Relaxed structures: F-43m BN(110) on P63/mmc MoSe2(0001)

8 cells of BN(110) on 8 of MoSe2(0001), with [3-32] along [5-4-10]; the film is strained by +4.3% and −1.3% in the plane and −0.1% along its normal. The learned potential PET-MAD placed the film on the substrate, for up to three pairs of terminations. DFT then relaxed up to 6 Å on each side of the interface, with the rest of the substrate held and the rest of the film rigid, and the same atoms of each slab alone.

The strained slab of F-43m BN(110) alone (88 B and 88 N atoms), relaxed in r2SCAN+rVV10:
176
Lattice="-1.655 8.5995 0 -8.2749 -2.8665 0 0 0 25.92" pbc="T T F"
N -6.101 -1.413 6.615
N -1.963 0.022 6.614
N -5.485 1.095 6.612
N -9 2.173 6.618
N -1.348 2.528 6.616
N -4.862 3.6 6.62
N -8.376 4.679 6.621
N -4.242 6.114 6.618
B -6.432 0.014 6.819
B -2.295 1.447 6.823
B -5.811 2.521 6.824
B -9.325 3.599 6.83
B -1.67 3.957 6.827
B -5.188 5.03 6.823
B -8.702 6.106 6.827
B -4.567 7.542 6.825
N -8.125 -2.167 7.84
B -5.153 -1.725 7.809
N -3.991 -0.729 7.835
B -8.669 -0.65 7.807
B -1.019 -0.289 7.811
N -7.505 0.348 7.834
B -4.537 0.784 7.805
N -3.372 1.777 7.835
B -8.053 1.862 7.813
N -6.886 2.851 7.837
B -3.91 3.294 7.814
N -2.745 4.288 7.841
B -7.424 4.367 7.812
N -6.26 5.361 7.841
B -3.294 5.802 7.813
N -2.13 6.796 7.839
N -6.032 -1.457 9.145
N -1.9 -0.024 9.146
N -5.415 1.047 9.143
N -8.934 2.125 9.148
N -1.272 2.482 9.145
N -4.794 3.555 9.148
N -8.31 4.631 9.144
N -4.172 6.071 9.149
B -7.22 -2.441 9.163
B -3.089 -1.007 9.158
B -6.606 0.066 9.159
B -2.465 1.504 9.158
B -5.984 2.574 9.16
B -9.501 3.651 9.16
B -1.843 4.005 9.163
B -5.356 5.083 9.164
N -8.11 -2.172 10.411
B -5.166 -1.722 10.411
N -3.973 -0.739 10.411
B -8.683 -0.647 10.411
B -1.028 -0.288 10.411
N -7.489 0.336 10.411
B -4.545 0.787 10.411
N -3.352 1.77 10.411
B -8.062 1.862 10.411
N -6.869 2.845 10.411
B -3.925 3.295 10.411
N -2.731 4.278 10.411
B -7.441 4.37 10.411
N -6.248 5.353 10.411
B -3.304 5.803 10.411
N -2.111 6.786 10.411
B -7.234 -2.438 11.685
N -6.041 -1.455 11.685
B -3.097 -1.005 11.685
N -1.904 -0.022 11.685
B -6.614 0.07 11.685
N -5.421 1.053 11.685
B -2.476 1.503 11.685
N -8.937 2.128 11.685
N -1.283 2.486 11.685
B -5.993 2.578 11.685
N -4.8 3.561 11.685
B -9.51 3.653 11.685
B -1.856 4.012 11.685
N -8.317 4.636 11.685
B -5.373 5.087 11.685
N -4.179 6.07 11.685
N -8.11 -2.172 12.96
B -5.166 -1.722 12.96
N -3.973 -0.739 12.96
B -8.683 -0.647 12.96
B -1.028 -0.288 12.96
N -7.489 0.336 12.96
B -4.545 0.787 12.96
N -3.352 1.77 12.96
B -8.062 1.862 12.96
N -6.869 2.845 12.96
B -3.925 3.295 12.96
N -2.731 4.278 12.96
B -7.441 4.37 12.96
N -6.248 5.353 12.96
B -3.304 5.803 12.96
N -2.111 6.786 12.96
B -7.234 -2.438 14.234
N -6.041 -1.455 14.234
B -3.097 -1.005 14.234
N -1.904 -0.022 14.234
B -6.614 0.07 14.234
N -5.421 1.053 14.234
B -2.476 1.503 14.234
N -8.937 2.128 14.234
N -1.283 2.486 14.234
B -5.993 2.578 14.234
N -4.8 3.561 14.234
B -9.51 3.653 14.234
B -1.856 4.012 14.234
N -8.317 4.636 14.234
B -5.373 5.087 14.234
N -4.179 6.07 14.234
N -8.11 -2.172 15.509
B -5.166 -1.722 15.509
N -3.973 -0.739 15.509
B -8.683 -0.647 15.509
B -1.028 -0.288 15.509
N -7.489 0.336 15.509
B -4.545 0.787 15.509
N -3.352 1.77 15.509
B -8.062 1.862 15.509
N -6.869 2.845 15.509
B -3.925 3.295 15.509
N -2.731 4.278 15.509
B -7.441 4.37 15.509
N -6.248 5.353 15.509
B -3.304 5.803 15.509
N -2.111 6.786 15.509
B -7.23 -2.44 16.757
N -6.04 -1.455 16.772
B -3.092 -1.007 16.757
N -1.902 -0.022 16.772
B -6.609 0.068 16.757
N -5.419 1.053 16.772
B -2.472 1.502 16.757
N -8.936 2.128 16.772
N -1.282 2.486 16.772
B -5.989 2.577 16.757
N -4.798 3.561 16.772
B -9.506 3.651 16.757
B -1.851 4.01 16.757
N -8.315 4.636 16.772
B -5.368 5.085 16.757
N -4.178 6.069 16.772
N -8.132 -2.161 18.084
B -5.16 -1.721 18.098
N -3.995 -0.728 18.084
B -8.677 -0.646 18.098
B -1.023 -0.288 18.098
N -7.512 0.347 18.084
B -4.54 0.787 18.098
N -3.374 1.781 18.084
B -8.057 1.862 18.098
N -6.891 2.856 18.084
B -3.919 3.295 18.098
N -2.754 4.289 18.084
B -7.436 4.37 18.098
N -6.271 5.364 18.084
B -3.299 5.804 18.098
N -2.133 6.797 18.084
B -6.426 0.014 19.086
B -2.288 1.447 19.086
B -5.805 2.522 19.086
B -9.322 3.597 19.086
B -1.668 3.955 19.086
B -5.185 5.03 19.086
B -8.701 6.105 19.086
B -4.564 7.538 19.086
N -6.103 -1.411 19.3
N -1.965 0.023 19.3
N -5.482 1.098 19.3
N -8.999 2.173 19.3
N -1.345 2.531 19.3
N -4.862 3.606 19.3
N -8.378 4.681 19.3
N -4.241 6.114 19.3
